Relaxed point defects in In6SnBr8 (R-3)

Each is one defect in a periodic cell, named by the atoms that it adds and removes. Nearby atoms may have rearranged, and its site needn't be the most stable one. Unless it was free, the lattice is the bulk crystal's, which may come from another functional.

Ni in place of one In atom (Br32In23NiSn4, charge -1), loosely relaxed in r2SCAN+rVV10:
60
Lattice="0 11.3783 6.2077 9.8539 -5.6892 6.2077 9.8539 5.6892 -6.2077" pbc="T T T"
Br 11.046 2.19 -1.725
Br 6.223 6.453 -1.74
Br 12.329 8.503 -1.602
In 8.058 3.454 -1.488
In 12.701 5.248 -1.406
In 8.775 8.43 -1.322
Br 9.831 5.716 -0.497
Sn 9.805 0.027 0.004
Sn 14.749 8.543 0.038
Br 4.94 2.793 0.453
Br 14.736 2.856 0.473
Br 9.793 11.396 0.527
In 16.576 5.097 1.284
In 15.771 0.148 1.369
In 11.896 3.256 1.443
In 6.687 5.048 1.444
In 10.921 8.715 1.446
In 6.957 11.85 1.393
In 11.497 13.804 1.397
In 5.989 0.104 1.462
In 2.154 3.184 1.513
Br 7.287 8.592 1.625
Br 2.527 0.011 1.749
Br 12.256 0.003 1.679
Br 8.558 2.058 1.74
Br 18.29 2.369 1.663
Br 3.768 6.383 1.706
Br 13.485 6.421 1.712
Br 13.461 10.655 1.682
Br 8.597 14.983 1.736
Br 11.196 -3.473 4.272
Br 1.286 9.286 4.415
Br 6.083 0.808 4.525
Br 12.274 2.788 4.505
Br 15.899 4.945 4.539
Br 11.082 9.366 4.507
Br 7.431 11.293 4.496
Br 6.103 4.908 4.553
Br 17.287 11.437 4.561
In 7.798 8.088 4.746
In 3.838 11.134 4.713
In 13.703 11.275 4.716
In 12.542 -0.47 4.826
In 8.745 2.493 4.826
In 13.049 6.243 4.758
In 3.058 6.326 4.777
In 17.731 8.312 4.825
Br 9.636 -0.346 5.616
Br 14.784 8.575 5.606
Br 4.958 8.488 5.682
Sn 9.919 -5.323 6.196
Ni 9.992 -2.801 6.188
Sn 14.744 2.794 6.156
Br 9.815 5.632 6.71
In 11.611 7.976 7.405
In 10.883 2.967 7.656
In 7.01 6.128 7.723
Br 8.714 9.242 7.736
Br 13.511 4.851 7.833
Br 7.34 2.93 7.943

Ni in place of one In atom (Br32In23NiSn4, atomic moments summing to 1 μB), relaxed in r2SCAN+rVV10:
60
Lattice="0 11.3783 6.2077 9.8539 -5.6892 6.2077 9.8539 5.6892 -6.2077" pbc="T T T"
Br 12.295 8.573 -1.927
Br 11.037 2.229 -1.739
Br 6.228 6.453 -1.732
In 8.09 3.524 -1.512
In 12.74 5.154 -1.34
In 8.783 8.431 -1.322
Br 9.855 5.716 -0.516
Sn 14.736 8.55 0.006
Br 14.709 2.882 0.502
Br 9.733 11.454 0.564
Br 4.92 2.75 0.776
In 15.733 0.178 1.387
In 16.558 5.1 1.36
In 10.921 8.797 1.409
In 6.894 11.817 1.431
In 11.583 13.713 1.391
In 2.3 2.798 1.521
In 11.851 3.226 1.494
In 6.689 5.131 1.507
In 6.081 -0.063 1.563
Br 12.248 0.023 1.642
Br 18.274 2.356 1.646
Br 7.275 8.613 1.636
Br 13.461 10.673 1.634
Br 2.579 -0.128 1.744
Br 8.555 2.019 1.704
Br 3.7 6.271 1.68
Br 13.493 6.451 1.709
Br 8.694 15.148 1.661
Br 11.172 -3.485 4.192
Br 11.075 9.364 4.409
Br 12.243 2.784 4.539
Br 1.234 9.426 4.509
Br 7.386 11.303 4.52
Br 6.129 0.78 4.579
Br 15.861 4.936 4.595
Br 6.123 4.955 4.579
Br 17.389 11.446 4.584
In 3.07 6.331 4.733
In 13.027 6.276 4.749
In 7.803 8.096 4.728
In 3.913 11.171 4.698
In 13.682 11.291 4.69
In 12.555 -0.468 4.805
In 8.73 2.522 4.797
In 17.692 8.267 4.814
Br 9.668 -0.319 5.631
Br 4.945 8.519 5.641
Br 14.798 8.605 5.579
Sn 9.912 -5.418 6.173
Ni 10.104 -2.708 6.239
Sn 14.715 2.775 6.164
Sn 9.807 11.412 6.166
Br 9.779 5.629 6.744
In 11.61 7.978 7.359
In 10.864 3.002 7.682
In 6.988 6.185 7.717
Br 8.735 9.253 7.724
Br 7.188 2.965 7.899
Br 13.474 4.823 7.861

Ni in place of one In atom (Br32In23NiSn4, charge +2, atomic moments summing to 0.9 μB), loosely relaxed in r2SCAN+rVV10:
60
Lattice="0 11.3783 6.2077 9.8539 -5.6892 6.2077 9.8539 5.6892 -6.2077" pbc="T T T"
Br 11.992 8.867 -2.449
Br 5.536 5.952 -1.834
In 8.894 8.437 -1.615
In 7.941 3.427 -1.549
In 12.701 5.05 -1.47
Br 10.826 1.778 -1.405
Br 9.785 5.678 -0.806
Sn 5.002 8.509 -0.009
Sn 9.687 -0.143 0.17
Br 14.578 2.874 0.335
Br 9.823 11.487 0.451
Br 4.807 2.86 0.656
In 15.726 0.195 1.2
In 2.194 2.918 1.158
In 16.572 4.942 1.221
Br 13.439 6.445 1.412
In 5.947 0.094 1.5
Br 2.331 0.209 1.51
Br 8.426 2.102 1.54
In 11.809 3.234 1.488
In 6.756 5.207 1.478
In 10.895 8.83 1.466
In 6.992 11.831 1.479
In 11.556 13.664 1.488
Br 8.647 14.954 1.544
Br 18.377 2.066 1.612
Br 3.849 6.485 1.653
Br 7.339 8.595 1.737
Br 13.46 10.717 1.68
Br 12.4 0.038 1.775
Br 9.214 -0.87 3.817
Br 17.191 11.206 4.35
Br 11.222 -3.67 4.352
Br 15.934 5.025 4.407
Br 5.865 0.818 4.462
Br 6.229 4.957 4.464
In 13.084 6.171 4.484
In 17.563 7.984 4.5
Br 11.062 9.3 4.498
In 12.662 -0.207 4.634
Br 12.257 2.599 4.648
In 3.071 6.361 4.622
Br 1.329 9.292 4.604
Br 7.529 11.271 4.593
In 8.803 1.915 4.747
In 7.745 7.986 4.723
In 3.957 11.083 4.663
In 13.668 11.161 4.68
Ni 10.731 -1.679 5.536
Br 14.774 8.436 5.583
Br 4.911 8.488 5.69
Sn 4.724 2.957 6.029
Sn 19.48 11.355 6.039
Br 9.832 5.903 6.879
Br 10.084 -0.229 7.273
In 11.962 7.945 7.409
In 6.884 6.149 7.599
Br 6.924 2.909 7.651
In 10.712 3.182 7.665
Br 13.542 4.8 7.733

Fe in place of one Sn atom (Br32FeIn24Sn3, atomic moments summing to 3.8 μB), relaxed in r2SCAN+rVV10:
60
Lattice="0 11.3783 6.2077 9.8539 -5.6892 6.2077 9.8539 5.6892 -6.2077" pbc="T T T"
Br 11.005 2.136 -1.678
Br 6.203 6.478 -1.699
Br 12.365 8.464 -1.69
In 12.678 5.3 -1.554
In 8.104 3.446 -1.549
In 8.779 8.325 -1.526
Br 9.857 5.692 -0.537
Fe -0.001 0.002 0
Sn 9.854 0 0
Sn 4.928 8.533 0
Br 4.892 2.84 0.53
Br 14.814 2.802 0.545
Br 9.872 11.419 0.529
In 15.922 0.065 1.397
In 6.002 0.183 1.434
In 1.977 3.223 1.412
In 16.546 5.106 1.425
In 7.018 11.785 1.424
In 11.653 13.763 1.423
Br 2.175 0.103 1.534
Br 18.567 1.789 1.498
In 11.985 3.238 1.467
In 6.676 5.077 1.46
In 10.921 8.766 1.465
Br 8.84 15.115 1.523
Br 8.549 2.079 1.627
Br 13.629 6.364 1.627
Br 7.397 8.614 1.611
Br 12.271 0.069 1.68
Br 3.782 6.398 1.671
Br 13.509 10.6 1.67
Br 6.199 0.783 4.538
Br 15.926 4.98 4.537
Br 7.435 11.311 4.529
Br 12.312 2.764 4.598
Br 6.078 5.017 4.581
Br 11.16 9.299 4.581
Br 10.866 -3.734 4.685
In 8.787 2.615 4.743
In 13.032 6.301 4.748
In 7.719 8.143 4.743
Br 1.138 9.593 4.71
Br 17.53 11.279 4.674
In 8.052 -2.38 4.785
In 12.689 -0.406 4.784
In 3.16 6.275 4.784
In 17.73 8.157 4.796
In 13.707 11.195 4.774
In 3.782 11.317 4.811
Br 9.836 -0.037 5.68
Br 14.815 8.538 5.679
Br 4.89 8.58 5.663
Sn 4.926 2.846 6.208
Br 9.853 5.686 6.745
In 10.931 3.053 7.734
In 7.032 6.08 7.762
In 11.603 7.934 7.758
Br 7.344 2.917 7.898
Br 13.505 4.9 7.908
Br 8.703 9.244 7.887

Fe in place of one Sn atom (Br32FeIn24Sn3, charge +2, atomic moments summing to 3.8 μB), relaxed in r2SCAN+rVV10:
60
Lattice="0 11.3783 6.2077 9.8539 -5.6892 6.2077 9.8539 5.6892 -6.2077" pbc="T T T"
Br 12.415 8.441 -1.752
Br 10.929 1.981 -1.653
Br 6.253 6.512 -1.708
In 8.038 3.538 -1.517
In 12.659 5.313 -1.534
In 8.823 8.29 -1.545
Br 9.878 5.675 -0.506
Sn 9.853 0.001 0
Fe 19.705 0 0
Sn 4.928 8.535 0.002
Br 14.847 2.811 0.504
Br 9.868 11.526 0.509
Br 4.927 2.816 0.553
In 15.864 0.124 1.432
Br 18.549 1.829 1.414
In 2.032 3.242 1.404
In 10.892 8.855 1.438
Br 2.104 0.145 1.481
In 5.932 0.149 1.509
In 12.019 3.289 1.454
In 6.642 5.103 1.515
In 16.579 5.121 1.488
In 7.001 11.792 1.465
In 11.65 13.801 1.475
Br 8.875 15.232 1.543
Br 12.174 0.044 1.554
Br 8.637 1.954 1.596
Br 13.614 6.349 1.584
Br 3.76 6.352 1.593
Br 13.479 10.632 1.62
Br 7.37 8.685 1.677
Br 12.341 2.694 4.531
Br 6.232 0.748 4.589
Br 6.095 5.031 4.621
Br 15.947 5.026 4.615
Br 11.068 9.426 4.612
Br 10.829 -3.852 4.666
In 8.056 -2.418 4.734
In 12.709 -0.412 4.744
In 3.129 6.258 4.722
In 13.065 6.275 4.692
In 13.775 11.23 4.7
Br 17.599 11.236 4.725
Br 7.531 11.337 4.655
In 8.819 2.525 4.77
In 7.688 8.092 4.755
In 17.672 8.137 4.805
Br 1.156 9.552 4.793
In 3.839 11.255 4.779
Br 9.842 -0.146 5.7
Br 4.858 8.569 5.708
Br 14.778 8.563 5.655
Sn 4.927 2.845 6.207
Br 9.832 5.705 6.712
In 7.051 6.069 7.741
In 11.671 7.844 7.725
In 10.886 3.092 7.755
Br 13.456 4.869 7.916
Br 8.777 9.398 7.861
Br 7.295 2.939 7.96

Fe in place of one Sn atom (Br32FeIn24Sn3, charge +4), loosely relaxed in r2SCAN+rVV10:
60
Lattice="0 11.3783 6.2077 9.8539 -5.6892 6.2077 9.8539 5.6892 -6.2077" pbc="T T T"
Br 11.953 8.8 -2.49
Br 11.333 2.402 -2.359
Br 6.248 6.488 -1.717
In 12.77 5.223 -1.57
In 8.064 3.701 -1.456
In 8.806 8.358 -1.425
Br 9.992 5.701 -0.53
Sn 14.742 8.264 -0.176
Sn 9.786 0.172 -0.137
Sn 5.056 8.644 0.021
Fe 9.807 17.038 0.027
Br 14.896 2.732 0.271
Br 4.221 2.911 0.517
Br 10.201 11.748 0.551
In 1.633 2.862 1.141
In 11.253 14.046 1.231
In 15.801 0.005 1.318
Br 12.339 0.03 1.387
In 12.098 3.152 1.446
In 10.974 8.704 1.432
Br 8.816 15.273 1.444
Br 1.95 -0.04 1.541
Br 18.753 1.78 1.472
In 6.576 5.182 1.469
Br 13.595 10.264 1.488
In 6.07 0.149 1.624
Br 8.409 2.142 1.581
In 16.64 5.001 1.566
Br 13.675 6.241 1.646
Br 3.9 6.56 1.597
In 6.901 11.826 1.578
Br 7.534 8.646 1.698
Br 12.467 2.866 4.522
Br 10.868 9.25 4.451
In 13.71 11.328 4.48
In 12.993 -0.274 4.634
Br 6.265 4.809 4.563
Br 16.034 5.21 4.64
Br 6.644 0.554 4.657
In 8.782 2.75 4.73
In 3.174 6.038 4.673
In 13.123 6.32 4.713
In 17.547 8.152 4.684
Br 7.237 11.233 4.667
Br 17.678 11.365 4.749
In 7.96 -2.518 4.843
In 7.876 8.17 4.824
Br 10.929 -3.964 4.879
Br 1.039 9.529 4.927
In 3.828 11.155 5.056
Br 14.771 8.715 5.762
Br 9.811 5.743 6.6
Br 10.421 -0.542 6.669
Br 3.965 8.292 7.021
In 11.74 8.025 7.478
In 11.047 3.151 7.56
In 7.013 5.993 7.644
Br 7.09 2.786 7.686
Br 8.807 9.605 7.761
Br 13.613 4.963 7.966

Fe in place of one Sn atom (Br32FeIn24Sn3, charge -2, atomic moments summing to 3.4 μB), relaxed in r2SCAN+rVV10:
60
Lattice="0 11.3783 6.2077 9.8539 -5.6892 6.2077 9.8539 5.6892 -6.2077" pbc="T T T"
Br 11.031 2.143 -1.67
Br 6.198 6.434 -1.7
Br 12.374 8.476 -1.693
In 8.076 3.465 -1.562
In 12.728 5.278 -1.548
In 8.804 8.345 -1.486
Br 9.861 5.68 -0.52
Fe -0.001 0.002 0
Sn 9.853 0.001 -0.001
Sn 4.927 8.533 0
Br 14.782 2.841 0.491
Br 4.887 2.883 0.454
Br 9.856 11.43 0.479
In 5.933 0.178 1.311
In 15.979 0.068 1.384
In 1.843 3.101 1.374
In 11.933 3.259 1.428
In 6.692 5.051 1.442
In 16.576 5.09 1.381
In 10.872 8.755 1.389
In 6.97 11.826 1.377
In 11.603 13.88 1.372
Br 18.507 1.854 1.539
Br 2.229 0.078 1.6
Br 13.604 6.377 1.641
Br 8.796 15.116 1.555
Br 12.272 0.063 1.676
Br 8.566 2.119 1.653
Br 3.742 6.4 1.666
Br 7.368 8.607 1.65
Br 13.511 10.629 1.656
Br 15.965 4.977 4.541
Br 7.433 11.317 4.532
Br 6.197 0.753 4.552
Br 12.34 2.771 4.559
Br 6.104 5.004 4.566
Br 11.141 9.26 4.556
Br 17.478 11.303 4.608
Br 10.911 -3.734 4.654
Br 1.2 9.528 4.67
In 8.104 -2.498 4.838
In 12.736 -0.448 4.831
In 8.836 2.626 4.819
In 3.13 6.291 4.825
In 13.017 6.326 4.767
In 7.772 8.121 4.781
In 17.865 8.28 4.836
In 3.727 11.314 4.824
In 13.774 11.199 4.896
Br 9.852 -0.048 5.733
Br 4.923 8.539 5.715
Br 14.819 8.496 5.756
Sn 4.927 2.846 6.208
Br 9.847 5.7 6.728
In 10.903 3.033 7.696
In 6.982 6.102 7.756
In 11.63 7.915 7.77
Br 7.334 2.905 7.902
Br 13.51 4.943 7.907
Br 8.678 9.238 7.88

Fe in place of one Sn atom (Br32FeIn24Sn3, charge -4), loosely relaxed in r2SCAN+rVV10:
60
Lattice="0 11.3783 6.2077 9.8539 -5.6892 6.2077 9.8539 5.6892 -6.2077" pbc="T T T"
Br 12.292 8.496 -1.86
Br 6.154 6.397 -1.592
In 8.646 8.243 -1.479
Br 11.145 2.412 -1.382
In 8.059 3.086 -1.362
In 12.796 5.45 -1.425
In 15.976 0.875 -0.332
Br 9.921 5.726 -0.252
Sn 5.009 8.456 0.086
Br 5.012 2.614 0.44
Br 9.867 11.396 0.397
In 16.934 4.796 0.828
Br 14.464 2.92 1.026
In 11.004 8.62 1.224
Br 18.667 2.389 1.422
In 2.069 3.032 1.38
In 6.707 4.897 1.384
In 7.014 11.742 1.459
In 11.482 13.932 1.528
Br 13.657 6.624 1.595
Br 8.542 14.792 1.612
In 6.334 -0.207 1.697
Br 2.27 0.025 1.659
Br 8.561 1.949 1.656
Br 7.623 8.474 1.652
In 11.581 3.272 1.788
Br 3.699 6.395 1.941
Br 12.01 0.208 2.086
Br 13.589 10.855 2.336
In 7.204 -2.389 4.193
Br 10.844 8.421 4.214
Br 7.479 11.431 4.395
Br 6.026 1.371 4.501
Br 15.952 4.735 4.476
Br 10.791 -3.599 4.606
Br 6.346 5.189 4.588
In 13.034 6.109 4.644
In 8.774 2.88 4.689
Br 1.454 8.88 4.673
Br 12.429 2.681 4.838
In 7.793 8.163 4.855
In 3.273 6.3 5.028
In 18.007 8.052 4.958
In 3.53 11.29 5.038
In 12.475 -0.612 5.088
In 13.572 10.932 5.177
Fe 8.435 -4.115 5.436
Br 14.778 8.411 5.494
Br 9.716 0.146 5.624
Sn 10.755 11.101 5.804
Br 4.89 8.659 6.067
Sn 4.942 3.179 6.361
Br 9.829 5.747 6.693
Br 7.289 2.826 7.745
In 10.919 3.061 7.744
In 11.592 7.834 7.841
Br 8.961 9.252 7.758
Br 13.446 4.9 7.941
In 6.984 6.598 8.148
Br 8.458 5.315 10.281

Fe in place of one Sn atom (Br32FeIn24Sn3, charge -1, atomic moments summing to 3 μB), relaxed in r2SCAN+rVV10:
60
Lattice="0 11.3783 6.2077 9.8539 -5.6892 6.2077 9.8539 5.6892 -6.2077" pbc="T T T"
Br 11.023 2.132 -1.67
Br 6.199 6.47 -1.692
Br 12.361 8.472 -1.687
In 8.101 3.451 -1.568
In 12.694 5.282 -1.571
In 8.793 8.319 -1.568
Br 9.864 5.683 -0.561
Fe -0.001 0.001 0
Sn 9.854 0.001 0
Sn 4.927 8.534 0
Br 4.882 2.847 0.53
Br 14.803 2.814 0.52
Br 9.878 11.424 0.515
In 16.011 0.07 1.382
In 5.972 0.177 1.406
In 1.901 3.137 1.382
In 11.983 3.248 1.448
In 6.68 5.065 1.445
In 16.571 5.095 1.4
In 10.899 8.765 1.434
In 7.024 11.803 1.395
In 11.625 13.888 1.375
Br 2.19 0.089 1.574
Br 18.527 1.847 1.555
Br 8.554 2.069 1.648
Br 7.378 8.617 1.637
Br 8.814 15.12 1.571
Br 12.274 0.071 1.676
Br 3.772 6.402 1.67
Br 13.625 6.379 1.651
Br 13.51 10.606 1.665
Br 6.197 0.776 4.543
Br 15.936 4.977 4.538
Br 7.432 11.308 4.532
Br 10.893 -3.74 4.637
Br 12.33 2.762 4.573
Br 6.082 5.001 4.558
Br 11.154 9.309 4.561
Br 17.517 11.291 4.633
Br 1.18 9.533 4.653
In 8.081 -2.507 4.834
In 12.683 -0.423 4.813
In 8.808 2.616 4.774
In 3.133 6.286 4.809
In 13.028 6.314 4.764
In 7.723 8.131 4.762
In 17.807 8.244 4.826
In 13.736 11.202 4.803
In 3.696 11.311 4.826
Br 9.829 -0.043 5.693
Br 14.826 8.532 5.679
Br 4.903 8.567 5.688
Sn 4.926 2.846 6.208
Br 9.844 5.696 6.769
In 10.915 3.061 7.777
In 7.014 6.098 7.779
In 11.606 7.928 7.777
Br 7.346 2.908 7.895
Br 13.51 4.908 7.9
Br 8.684 9.247 7.879

Fe in place of one Sn atom (Br32FeIn24Sn3, charge +1, atomic moments summing to 4.6 μB), relaxed in r2SCAN+rVV10:
60
Lattice="0 11.3783 6.2077 9.8539 -5.6892 6.2077 9.8539 5.6892 -6.2077" pbc="T T T"
Br 10.992 2.125 -1.711
Br 6.201 6.489 -1.71
Br 12.38 8.457 -1.725
In 8.103 3.438 -1.527
In 12.678 5.288 -1.527
In 8.781 8.331 -1.543
Br 9.854 5.693 -0.554
Fe 0 0.001 0
Sn 9.853 0.001 0.001
Sn 4.927 8.534 0
Br 14.846 2.805 0.543
Br 9.884 11.449 0.538
Br 4.865 2.819 0.552
In 15.861 0.086 1.433
In 2.011 3.258 1.43
In 7.02 11.767 1.447
In 11.692 13.726 1.436
Br 2.111 0.112 1.486
In 6.018 0.174 1.466
Br 18.553 1.799 1.456
In 12.014 3.228 1.471
In 6.662 5.059 1.463
In 16.551 5.134 1.457
In 10.909 8.763 1.468
Br 8.869 15.175 1.464
Br 8.552 2.101 1.617
Br 3.773 6.387 1.647
Br 13.612 6.362 1.615
Br 7.397 8.613 1.608
Br 12.288 0.076 1.662
Br 13.499 10.602 1.654
Br 7.417 11.304 4.546
Br 6.208 0.778 4.555
Br 12.312 2.767 4.6
Br 6.095 5.018 4.593
Br 15.935 4.992 4.56
Br 11.155 9.279 4.591
Br 10.836 -3.795 4.744
In 8.799 2.619 4.743
In 13.045 6.32 4.747
In 7.692 8.152 4.739
In 13.689 11.206 4.743
Br 17.596 11.268 4.723
In 8.014 -2.344 4.771
In 12.687 -0.388 4.761
In 3.156 6.246 4.751
In 17.696 8.122 4.779
Br 1.153 9.581 4.752
In 3.845 11.293 4.775
Br 9.823 -0.069 5.67
Br 4.86 8.575 5.664
Br 14.841 8.561 5.657
Sn 4.928 2.846 6.208
Br 9.854 5.687 6.763
In 7.031 6.09 7.734
In 11.603 7.944 7.736
In 10.928 3.049 7.752
Br 7.328 2.923 7.934
Br 13.508 4.89 7.917
Br 8.716 9.256 7.92

Fe in place of one Sn atom (Br32FeIn24Sn3, charge +3, atomic moments summing to 4.6 μB), relaxed in r2SCAN+rVV10:
60
Lattice="0 11.3783 6.2077 9.8539 -5.6892 6.2077 9.8539 5.6892 -6.2077" pbc="T T T"
Br 12.025 8.556 -2.31
Br 10.924 2.211 -1.724
Br 6.123 6.596 -1.705
In 8.11 3.556 -1.477
In 8.788 8.476 -1.487
In 12.572 5.13 -1.425
Br 9.847 5.771 -0.462
Fe 9.819 16.831 -0.088
Sn 9.823 0.084 0.054
Br 14.987 2.729 0.527
Br 9.83 11.428 0.464
Br 4.325 2.948 0.661
In 1.79 2.635 1.314
In 6.708 5.318 1.384
In 11.734 13.53 1.431
Br 8.867 15.08 1.386
Br 2.159 -0.101 1.497
In 15.788 -0.044 1.486
In 12.117 3.161 1.518
In 16.611 5.142 1.486
In 10.91 8.794 1.491
Br 13.514 10.584 1.529
In 7.027 11.83 1.541
Br 12.387 0.078 1.563
In 6.057 0.167 1.559
Br 18.801 1.653 1.604
Br 8.431 2.223 1.567
Br 13.712 6.365 1.567
Br 3.935 6.648 1.625
Br 7.436 8.594 1.668
Br 6.256 4.971 4.538
Br 16.015 5.235 4.511
Br 11.094 9.409 4.521
Br 6.421 0.759 4.616
Br 12.34 2.821 4.618
In 3.148 6.245 4.597
In 17.608 8.074 4.637
In 13.653 11.315 4.647
Br 7.416 11.367 4.609
In 13.079 6.43 4.688
Br 1.165 9.529 4.688
Br 17.652 11.4 4.709
In 12.948 -0.331 4.827
In 8.677 2.935 4.764
In 7.797 8.2 4.761
In 4.001 11.182 4.777
Br 10.976 -3.861 4.887
In 8.076 -2.364 5.06
Br 4.887 8.478 5.686
Br 14.84 8.695 5.658
Sn 4.842 2.79 6.059
Sn 14.821 3.035 6.183
Br 9.753 5.737 6.66
Br 10.541 -0.747 7.014
In 10.958 3.155 7.631
In 6.887 6.228 7.645
In 11.529 7.991 7.613
Br 7.034 2.966 7.722
Br 13.423 5.003 7.905
Br 8.636 9.385 8.022

Fe in place of one Sn atom (Br32FeIn24Sn3, charge -3, atomic moments summing to 3 μB), relaxed in r2SCAN+rVV10:
60
Lattice="0 11.3783 6.2077 9.8539 -5.6892 6.2077 9.8539 5.6892 -6.2077" pbc="T T T"
Br 10.677 2.134 -1.973
In 7.98 3.507 -1.657
Br 6.182 6.467 -1.678
Br 12.357 8.495 -1.684
In 8.718 8.283 -1.539
In 12.699 5.168 -1.428
Br 9.918 5.717 -0.441
Sn 4.933 8.533 -0.004
Br 14.762 2.77 0.368
Br 9.923 11.409 0.355
Br 4.939 2.838 0.757
In 6.457 0.188 0.947
In 6.923 11.905 0.923
In 16.025 0.013 1.197
In 16.486 5.044 1.228
In 10.946 8.755 1.32
In 11.578 13.841 1.305
In 11.867 2.159 1.432
Br 8.736 15.069 1.426
In 1.848 3.054 1.476
In 6.769 5.126 1.507
Br 13.539 6.339 1.535
Br 2.089 0.066 1.642
Br 18.519 1.856 1.56
Br 8.638 2.198 1.635
Br 7.413 8.694 1.582
Br 13.549 10.597 1.748
Br 3.896 6.561 1.917
Br 13.019 -0.686 2.33
Br 6.689 12.072 3.862
Br 15.816 4.811 4.256
Br 6.167 0.794 4.424
Br 11.075 9.167 4.539
Br 17.605 11.301 4.535
Br 12.317 2.668 4.629
Br 6.178 5.053 4.646
Br 1.177 9.516 4.62
Br 10.956 -3.703 4.749
In 12.949 6.246 4.674
In 17.847 8.311 4.701
In 7.848 9.221 4.772
In 8.124 -2.468 4.868
In 8.762 2.618 4.86
In 3.212 6.335 4.947
In 3.677 11.358 4.967
In 13.244 11.198 5.249
In 12.779 -0.546 5.27
Br 14.77 8.529 5.449
Br 9.779 -0.037 5.821
Br 4.927 8.613 5.8
Sn 4.928 2.853 6.191
Sn 9.864 11.381 6.184
Br 9.798 5.668 6.618
In 7.016 6.229 7.592
In 10.983 3.098 7.721
In 11.738 7.877 7.836
Br 7.348 2.892 7.855
Br 13.517 4.908 7.876
Br 9.049 9.269 8.155
Fe 9.846 5.685 12.4

Mn in place of one In atom (Br32In23MnSn4, charge +2, atomic moments summing to 3.9 μB), relaxed in r2SCAN+rVV10:
60
Lattice="0 11.3783 6.2077 9.8539 -5.6892 6.2077 9.8539 5.6892 -6.2077" pbc="T T T"
Br 6.16 6.525 -1.866
Br 12.341 8.478 -1.599
Br 10.886 2 -1.453
In 8.77 8.355 -1.521
In 7.948 3.484 -1.428
In 12.66 5.345 -1.418
Br 9.82 5.709 -0.527
Sn 9.834 -0.055 0.147
Sn 9.871 16.889 0.09
Br 9.795 11.365 0.445
Br 4.939 2.764 0.608
Br 14.691 3.058 0.6
In 15.853 0.431 1.249
Br 18.462 2.453 1.178
In 6.72 5.09 1.4
In 16.607 5.194 1.387
In 2.161 3.315 1.488
In 11.819 3.356 1.547
In 10.896 8.731 1.546
In 5.954 0.132 1.558
Br 3.814 6.396 1.613
Br 7.386 8.557 1.644
In 6.988 11.728 1.571
In 11.582 13.528 1.587
Br 2.302 0.057 1.686
Br 12.265 0.08 1.656
Br 13.584 6.588 1.651
Br 13.434 10.677 1.689
Br 8.655 14.89 1.743
Br 8.582 1.977 1.827
Br 6.181 4.925 4.378
Br 11.241 -3.733 4.54
Br 15.95 4.99 4.498
Br 6.072 0.834 4.577
Br 12.287 2.697 4.631
In 3.064 6.269 4.642
Br 1.258 9.309 4.618
Br 7.419 11.287 4.637
Mn 8.876 -2.746 4.663
In 12.728 -0.445 4.711
In 13.099 6.278 4.689
In 17.638 7.845 4.715
In 7.737 8.067 4.712
Br 11.103 9.348 4.651
In 8.653 2.494 4.798
In 3.994 11.097 4.766
In 13.718 11.244 4.781
Br 9.642 -0.356 5.241
Br 4.886 8.448 5.604
Br 14.87 8.573 5.589
Sn 14.766 2.806 6.177
Sn 4.914 2.978 6.247
Br 9.911 5.692 6.671
In 7.049 6.236 7.538
In 10.79 3.051 7.615
In 11.806 7.846 7.57
Br 7.264 3.045 8.017
Br 13.519 4.82 7.951
Br 8.657 9.169 8.282
Br 7.506 6.422 10.564

Mn in place of one In atom (Br32In23MnSn4, atomic moments summing to 4 μB), loosely relaxed in r2SCAN+rVV10:
60
Lattice="0 11.3783 6.2077 9.8539 -5.6892 6.2077 9.8539 5.6892 -6.2077" pbc="T T T"
Br 6.12 6.285 -1.764
Br 12.308 8.491 -1.803
In 12.646 5.384 -1.655
Br 11.053 2.111 -1.43
In 8.758 8.297 -1.356
In 7.964 3.429 -1.261
Br 9.905 5.684 -0.508
Sn 19.251 0.308 -0.226
Sn 4.921 8.438 0.019
Sn 9.926 0.005 0.125
Sn 14.732 8.609 0.076
Br 9.688 11.565 0.283
Br 4.871 2.68 0.797
Br 14.635 2.946 0.808
In 10.886 8.933 1.346
Br 1.933 0.153 1.412
In 15.778 0.224 1.414
In 2.024 3.275 1.415
In 16.682 5.033 1.404
In 6.682 4.993 1.47
In 6.913 11.834 1.527
In 6.067 0.075 1.631
In 11.822 3.395 1.597
Br 13.438 6.465 1.583
In 11.4 13.851 1.551
Br 12.391 -0.103 1.743
Br 7.377 8.58 1.725
Br 13.398 10.813 1.668
Br 18.375 2.059 1.779
Br 3.829 6.344 1.77
Br 8.551 1.961 1.906
Br 8.525 14.772 2.033
Br 11.751 -3.539 4.029
Mn 9.333 -3.002 4.217
Br 11.083 9.481 4.425
Br 6.326 4.799 4.493
Br 1.402 9.364 4.522
Br 12.294 2.711 4.647
Br 15.923 4.944 4.557
In 13.187 6.19 4.631
Br 6.071 0.806 4.711
In 7.854 8.109 4.693
Br 7.516 11.288 4.671
In 13.728 11.287 4.74
In 12.668 -0.473 4.806
In 2.961 6.375 4.771
In 3.942 11.055 4.862
In 8.702 2.485 4.963
In 17.923 8.631 5.031
Br 9.512 -0.711 5.229
Br 14.918 8.579 5.461
Br 4.991 8.351 5.729
Br 9.888 5.516 6.721
In 11.882 7.797 7.167
In 6.956 6.132 7.459
In 10.876 2.936 7.704
Br 13.508 4.758 7.876
Br 8.874 9.053 7.948
Br 7.167 2.921 8.057
Br 7.142 7.168 10.55
